Relaxed crystal structures

NaCaMoN3 (Cc), relaxed in PBE:
{"group": "Cc", "cell": {"a": 11.044, "b": 6.534, "c": 5.435, "beta": 89.5}, "sites": [["Ca", "4a", 0.16, 0.3286, 0.96], ["Na", "4a", 0.8349, 0.3398, 0.9548], ["Mo", "4a", -0.0038, 0.1568, 0.4812], ["N", "4a", 0.1288, 0.3158, 0.4051], ["N", "4a", 0.8584, 0.2905, 0.4139], ["N", "4a", 0.0027, 0.1112, 0.8292]]}

NaCa3TaN4 (P-1), relaxed in PBE:
{"group": "P-1", "cell": {"a": 6.228, "b": 6.213, "c": 8.77, "alpha": 72.53, "beta": 80.79, "gamma": 65.06}, "sites": [["Ta", "2i", 0.287, 0.6374, 0.2384], ["Ca", "2i", 0.7231, 1.0119, 0.5561], ["Ca", "2i", 0.2556, 0.2692, 0.0392], ["Na", "2i", 0.7961, 0.5487, 0.387], ["Ca", "2i", 0.2286, 0.9447, 0.8329], ["N", "2i", 0.486, 0.8306, 0.1826], ["N", "2i", 0.4585, 0.2821, 0.3335], ["N", "2i", 0.0403, 0.803, 0.3835], ["N", "2i", 0.1055, 0.6857, 0.0573]]}

CaTiN2 (I-42d), relaxed in PBE:
{"group": "I-42d", "cell": {"a": 5.352, "c": 8.172}, "sites": [["Ti", "4a", 0, 0, 0], ["Ca", "4b", 0, 0, 0.5], ["N", "8d", 0.1774, 0.25, 0.125]]}

LiCa3TaN4 (P-1), relaxed in PBE:
{"group": "P-1", "cell": {"a": 6.004, "b": 6.243, "c": 8.377, "alpha": 76.33, "beta": 80.91, "gamma": 66.75}, "sites": [["Ta", "2i", 0.286, 0.6236, 0.234], ["Ca", "2i", 0.7275, 0.9917, 0.5777], ["Li", "2i", 0.2087, 0.3645, -0.0174], ["Ca", "2i", 0.7786, 0.5357, 0.3808], ["Ca", "2i", 0.256, 0.9471, 0.8613], ["N", "2i", 0.4976, 0.8039, 0.1853], ["N", "2i", 0.4719, 0.2986, 0.3603], ["N", "2i", 0.0331, 0.7769, 0.3952], ["N", "2i", 0.0978, 0.6773, 0.0497]]}
